Relaxed structures: Ca(111) on Ti2N(111) (anti-rutile structure)

The metal film is strained to fit the substrate, and the learned potential PET-MAD placed it. DFT then relaxed the substrate's upper half and the film's two nearest planes, with the rest of the film rigid.

The strained film alone (28 Ca atoms), relaxed in r2SCAN+rVV10:
28
Lattice="-4.199 5.5568 0 -8.9312 -11.1137 0 0 0 30.4915" pbc="T T F"
Ca -8.724 -7.246 15.436
Ca -9.243 -3.255 15.432
Ca -2.433 -2.492 15.419
Ca -6.119 -0.88 15.432
Ca -2.937 1.462 15.446
Ca -12.426 -5.639 15.463
Ca -5.612 -4.851 15.459
Ca -3.802 -0.663 18.544
Ca -4.345 3.314 18.548
Ca -9.598 -9.376 18.568
Ca -6.441 -7.006 18.558
Ca -10.11 -5.412 18.551
Ca -6.971 -3.027 18.567
Ca -7.488 0.937 18.557
Ca -10.98 -7.562 21.73
Ca -7.829 -5.181 21.73
Ca -11.504 -3.593 21.73
Ca -4.677 -2.799 21.73
Ca -8.352 -1.212 21.73
Ca -1.526 -0.418 21.73
Ca -5.201 1.17 21.73
Ca -8.705 -7.298 24.934
Ca -12.38 -5.71 24.934
Ca -5.553 -4.916 24.934
Ca -9.228 -3.329 24.934
Ca -2.402 -2.535 24.934
Ca -6.077 -0.947 24.934
Ca -2.925 1.434 24.934

The substrate's slab alone (24 N and 48 Ti atoms), relaxed in r2SCAN+rVV10:
72
Lattice="-4.199 5.5568 0 -8.9312 -11.1137 0 0 0 30.4915" pbc="T T F"
N -11.805 -4.554 5.5
N -6.029 -4.554 5.5
N -4.451 1.003 5.5
Ti -10.179 -3.347 5.558
Ti -4.403 -3.347 5.558
Ti -2.825 2.21 5.558
Ti -8.835 -8.5 5.78
Ti -10.615 -6.19 5.756
Ti -7.257 -2.943 5.78
Ti -9.037 -0.633 5.756
Ti -3.261 -0.633 5.756
Ti -5.68 2.614 5.78
Ti -7.666 -5.766 5.913
Ti -6.088 -0.209 5.913
Ti -0.312 -0.209 5.913
N -10.508 -7.935 6.795
N -8.931 -2.378 6.795
N -3.154 -2.378 6.795
Ti -11.745 -4.508 7.736
Ti -5.968 -4.508 7.736
Ti -4.391 1.049 7.736
Ti -6.383 -7.397 7.915
N -7.636 -5.763 7.95
Ti -8.859 -4.095 7.94
Ti -4.805 -1.84 7.915
N -6.059 -0.206 7.95
N -0.282 -0.206 7.95
Ti -7.281 1.461 7.94
Ti -1.505 1.461 7.94
Ti -3.228 3.717 7.915
Ti -9.287 -6.981 8.15
Ti -7.709 -1.424 8.15
Ti -1.933 -1.424 8.15
N -10.509 -3.576 9.091
N -4.732 -3.576 9.091
N -3.155 1.981 9.091
Ti -7.51 -5.765 10.008
Ti -5.933 -0.208 10.008
Ti -4.355 5.349 10.008
Ti -8.014 -8.626 10.158
N -9.19 -6.94 10.229
Ti -6.436 -3.069 10.158
N -7.613 -1.383 10.229
N -1.836 -1.383 10.229
Ti -4.859 2.488 10.158
Ti -10.396 -5.244 10.333
Ti -4.62 -5.245 10.333
Ti -3.042 0.312 10.333
Ti -10.91 -8.099 10.402
Ti -9.333 -2.542 10.402
Ti -3.556 -2.542 10.402
N -12.214 -4.686 11.376
N -6.438 -4.685 11.376
N -4.86 0.871 11.376
Ti -9.83 -9.826 12.312
Ti -9.119 -7.018 12.278
Ti -8.252 -4.269 12.312
Ti -7.542 -1.461 12.278
Ti -1.765 -1.461 12.278
Ti -6.675 1.288 12.312
Ti -11.817 -6.333 12.496
Ti -6.041 -6.333 12.496
Ti -4.463 -0.776 12.496
N -10.831 -8.084 12.611
Ti -10.966 -3.609 12.594
Ti -5.19 -3.609 12.594
N -9.253 -2.527 12.611
N -3.477 -2.527 12.611
Ti -3.613 1.948 12.594
N -9.987 -5.319 12.673
N -8.409 0.238 12.673
N -2.633 0.238 12.673

The strained film alone (28 Ca atoms), relaxed in r2SCAN+rVV10:
28
Lattice="-4.199 5.5568 0 -8.9312 -11.1137 0 0 0 30.4915" pbc="T T F"
Ca -8.84 -7.269 14.871
Ca -12.515 -5.681 14.871
Ca -5.688 -4.888 14.871
Ca -9.363 -3.3 14.871
Ca -2.537 -2.506 14.871
Ca -6.212 -0.918 14.871
Ca -3.06 1.463 14.871
Ca -9.696 -9.414 17.996
Ca -6.544 -7.033 17.996
Ca -10.219 -5.445 17.996
Ca -7.068 -3.064 17.996
Ca -3.916 -0.682 17.996
Ca -7.591 0.905 17.996
Ca -4.44 3.287 17.996
Ca -7.413 -9.159 21.199
Ca -11.088 -7.572 21.199
Ca -7.937 -5.19 21.199
Ca -4.785 -2.809 21.199
Ca -8.46 -1.221 21.199
Ca -1.633 -0.427 21.199
Ca -5.309 1.16 21.199
Ca -8.813 -7.307 24.402
Ca -12.488 -5.72 24.402
Ca -5.661 -4.926 24.402
Ca -9.336 -3.338 24.402
Ca -2.509 -2.544 24.402
Ca -6.185 -0.956 24.402
Ca -3.033 1.425 24.402
